Relaxed surfaces of ZnTi3O7 (R3)

Miller indices refer to the conventional cell with roughly a = 7.6 Å, c = 7.4 Å. A slab's termination, or an adsorbate's site, needn't be the most stable one. Unless it was free, the lattice is the bulk crystal's, which may come from another functional.

A (02-21) slab (28 O, 12 Ti and 4 Zn atoms), relaxed in r2SCAN with the first 19 atoms held:
44
Lattice="6.5578 0 0 -2.1148 6.2075 0 0 0 26.0591" pbc="T T F"
O 4.857 3.679 10.997
O 2.79 5.925 11.015
Ti 4.829 1.694 11.131
Zn -0.191 4.831 11.341
Ti 3.123 4.12 11.425
O 3.014 2.026 11.489
Ti 1.118 1.776 12.011
O 1.249 3.8 12.145
O 1.387 0.035 12.542
O 5.805 1.743 12.689
O 3.497 4.168 13.37
O 1.625 2.064 14.025
O 1.578 6.026 14.007
Ti 1.551 4.041 14.141
Ti 1.958 0.259 14.435
Zn 5.202 0.97 14.351
O -0.265 4.373 14.499
Ti 4.397 4.123 15.021
O -2.03 6.147 15.155
O 1.272 5.538 7.401
O 1.485 1.326 7.77
O -0.571 3.52 7.952
Ti -0.442 5.409 8.105
O 4.102 5.962 8.218
Ti -0.16 1.809 8.491
Zn 2.839 2.262 8.645
Ti 2.35 5.634 8.876
O 4.496 1.446 9.069
O 2.549 3.9 9.479
O 0.307 5.657 9.677
O 0.228 1.842 10.282
O 4.662 2.352 15.481
O 2.506 3.999 15.675
O 2.336 0.306 16.304
O 4.876 4.367 16.966
Ti 0.471 0.192 17.247
O 0.416 2.219 17.25
Ti 5.138 2.503 17.299
O 5.188 0.509 17.451
Zn 2.047 3.259 17.598
Ti 3.255 0.185 17.983
O 3.546 2.193 18.242
O 1.555 4.814 18.511
O 1.48 0.197 18.687

A (11-20) slab (21 O, 9 Ti and 3 Zn atoms), relaxed in r2SCAN with the first 11 atoms held:
33
Lattice="5.0319 0 0 -1.5172 6.3799 0 0 0 25.3734" pbc="T T F"
O -0.773 5.584 11.167
Ti 0.236 3.824 11.696
O 3.149 0.978 11.789
O 0.616 2.047 12.183
Ti 1.558 0.323 12.441
O 3.658 3.469 12.812
O 0.905 4.986 12.955
Ti 3.977 1.762 13.42
O 0.055 0.101 13.791
Zn 2.631 4.777 13.791
O 2.425 1.051 14.207
O 0.349 2.286 7.251
O 2.465 4.144 7.999
Ti 0.833 0.75 8.148
O -0.107 5.307 8.228
Ti 0.831 3.614 8.469
O 4.337 0.296 9.029
O 1.645 1.791 9.307
Ti 3.188 4.848 9.569
O -0.675 3.314 9.915
Zn 3.402 1.642 10.042
O 1.661 4.268 10.386
O -0.193 2.267 15.118
Ti 0.99 0.637 15.497
O 2.367 4.123 15.546
O -0.112 5.227 15.926
Ti 0.777 3.574 16.552
O 1.68 1.822 16.766
O 4.592 0.251 16.852
Zn 3.529 1.767 16.913
Ti 3.184 4.807 17.03
O -0.766 3.371 17.642
O 1.688 4.349 17.931

A (3-2-12) slab (70 O, 30 Ti and 10 Zn atoms), relaxed in r2SCAN with the first 34 atoms held:
110
Lattice="9.1429 0 0 1.67 13.0089 0 0 0 25.002" pbc="T T F"
O 0.635 1.851 10.549
O 1.47 8.355 10.549
Zn 2.283 2.247 11.471
Zn 3.118 8.752 11.471
O 5.37 1.926 12.217
Ti 2.714 5.462 12.187
O 0.897 6.272 12.235
O 6.205 8.43 12.217
Ti 3.549 11.967 12.187
O 1.732 12.777 12.235
O 4.592 4.844 12.317
O 5.427 11.348 12.317
O 8.055 2.98 12.412
O 8.89 9.485 12.412
Ti 4.754 0.174 12.515
Ti 6.104 3.742 12.514
Ti 5.589 6.678 12.515
Ti 6.939 10.247 12.514
O 2.8 0.729 12.571
O 2.031 3.802 12.586
O 7.009 5.512 12.609
O 3.635 7.233 12.571
O 2.866 10.306 12.586
O 7.844 12.017 12.609
Zn 8.657 5.909 13.531
Zn 9.492 12.413 13.531
Ti 8.252 2.619 14.247
Ti 9.087 9.124 14.247
O 6.435 3.429 14.296
O 2.601 5.587 14.277
O 7.27 9.934 14.296
O 3.436 12.091 14.277
O 0.988 2.001 14.378
O 1.823 8.505 14.378
O 1.893 4.067 7.941
O 2.813 10.671 7.943
O 8.312 11.945 7.902
O 2.464 1.154 7.991
O 7.407 5.436 7.975
O 3.394 7.562 8.043
Zn 0.719 1.832 8.182
O 5.134 2.081 8.317
O 4.263 4.708 8.326
Ti 8.974 4.817 8.299
O 5.934 8.592 8.315
O 5.186 11.241 8.333
Ti 9.852 11.26 8.251
Ti 3.475 2.889 8.401
Ti 4.186 9.222 8.379
O 8.459 2.992 8.495
Ti 2.795 5.872 8.514
O 0.918 6.388 8.517
O 9.317 9.526 8.536
Ti 3.741 12.261 8.521
O 1.757 12.964 8.49
Zn 5.943 5.171 9.193
Zn 6.882 11.645 9.164
Ti 5.47 1.777 10.084
Ti 6.294 8.316 10.07
O 3.617 2.691 10.168
O 8.939 4.791 10.211
O 4.419 9.165 10.151
O 9.796 11.332 10.18
O 7.352 1.195 10.291
O 8.178 7.688 10.267
Ti 9.128 9.506 10.32
O 3.41 12.291 10.344
O 2.601 5.817 10.354
Ti 9.728 6.706 10.434
O 4.823 0.115 10.462
Ti 8.848 0.114 10.462
Ti 8.275 3.032 10.456
O 6.398 3.601 10.463
O 5.638 6.633 10.494
O 7.224 10.098 10.453
O 4.422 0.116 14.414
O 5.287 6.624 14.442
Ti 2.038 3.749 14.565
O 9.094 4.391 14.62
Ti 3.362 7.447 14.558
O 9.965 10.875 14.609
Ti 2.537 0.828 14.676
O 7.701 0.93 14.684
O 8.482 7.408 14.729
Ti 2.843 10.355 14.66
O 3.456 2.694 14.778
O 4.265 9.148 14.787
Zn 5.12 2.976 15.828
Zn 5.951 9.507 15.796
O 8.207 12.148 16.046
Ti 5.498 6.191 16.222
Ti 6.305 12.692 16.236
O 2.92 0.551 16.363
O 7.371 5.599 16.364
O 3.647 7.021 16.392
O 2.383 10.52 16.444
O 8.147 2.752 16.46
O 1.603 4.121 16.472
Ti 8.853 4.44 16.472
O 8.961 9.243 16.512
Ti 9.781 11.008 16.541
Ti 7.362 0.802 16.554
Ti 8.261 7.453 16.569
O 4.87 4.644 16.718
O 6.457 7.875 16.831
O 5.838 11.116 16.758
O 5.631 1.365 16.884
Zn 2.262 5.877 16.858
O 9.537 6.28 17.295
O 10.087 12.643 17.462

A (14-50) slab (56 O, 24 Ti and 8 Zn atoms), relaxed in r2SCAN with the first 44 atoms held:
88
Lattice="7.284 0 0 -2.428 11.6607 0 0 0 27.5474" pbc="T T F"
O -0.052 2.631 11.417
Ti 1.035 4.297 11.449
O 2.09 10.83 11.542
Zn 0.597 0.833 11.678
O 2.543 0.833 11.678
O 4.804 3.872 11.695
O 2.09 5.948 11.749
Ti 3.463 7.231 11.678
O 4.518 9.042 11.745
Ti 3.463 2.631 11.908
O -0.052 7.657 11.924
O 4.804 6.795 12.859
Ti -1.393 8.462 12.892
O 2.09 3.334 12.984
O 0.115 4.997 13.121
Zn 5.453 4.997 13.121
O 2.376 8.036 13.137
Ti 1.035 11.396 13.121
O 4.518 1.546 13.188
O -0.338 10.112 13.191
O 7.232 0.161 13.366
Ti 1.035 6.795 13.351
Ti 5.891 0.966 14.335
O 2.376 10.96 14.302
O -0.338 7.498 14.427
O 2.376 0.54 14.58
O -0.338 2.616 14.634
Ti 1.035 3.9 14.563
O 2.09 5.711 14.63
Zn 3.025 9.162 14.564
O 4.971 9.162 14.564
O 4.804 4.325 14.809
Ti -1.393 10.96 14.793
O 2.376 3.464 15.745
Ti 3.463 5.13 15.777
O 6.946 0.002 15.87
Zn 3.025 1.666 16.006
O 4.971 1.666 16.006
O -0.052 4.705 16.023
Ti -1.393 8.064 16.006
O 4.518 6.781 16.077
O -0.338 9.875 16.073
Ti 5.891 3.464 16.236
O 2.376 8.49 16.252
O -0.028 5.374 7.113
O 2.395 8.098 7.246
Ti 1.226 6.71 7.537
O 4.908 6.688 7.534
Ti -1.166 5.682 8.454
O 2.438 5.911 8.477
Ti 3.72 7.656 8.479
O 2.175 0.403 8.681
O 5.147 4.039 8.773
O 0.008 7.24 8.795
O 4.672 9.288 8.772
Ti -1.362 10.659 9.121
O 2.393 10.925 9.053
Zn 3.493 4.757 9.509
Ti 3.538 0.144 9.92
O 4.363 6.53 10.108
O -0.212 4.806 10.189
O 2.567 8.35 10.173
O -0.06 10.072 10.153
O 4.568 1.783 10.304
Ti 5.828 3.182 10.328
Zn 0.626 8.267 10.272
O 4.756 11.423 10.28
Ti 3.338 10.088 10.425
O 2.44 3.513 10.498
Zn 0.775 5.994 17.037
O 4.618 4.181 17.192
O -0.048 7.651 17.266
Ti 5.716 0.565 17.414
O 1.999 10.977 17.377
O 2.581 5.875 17.456
Ti 3.311 7.605 17.53
Ti 1.069 9.254 17.481
O 2.203 1.014 17.593
O 4.862 8.666 17.621
O -0.363 2.418 17.656
Zn -1.6 10.049 18.466
Ti 0.823 1.517 18.681
O 2.175 8.403 18.701
O 4.714 11.65 18.669
Ti 3.271 0.338 19.001
O 4.821 1.221 18.952
O 0.184 10.204 19
O 2.058 1.254 20.042
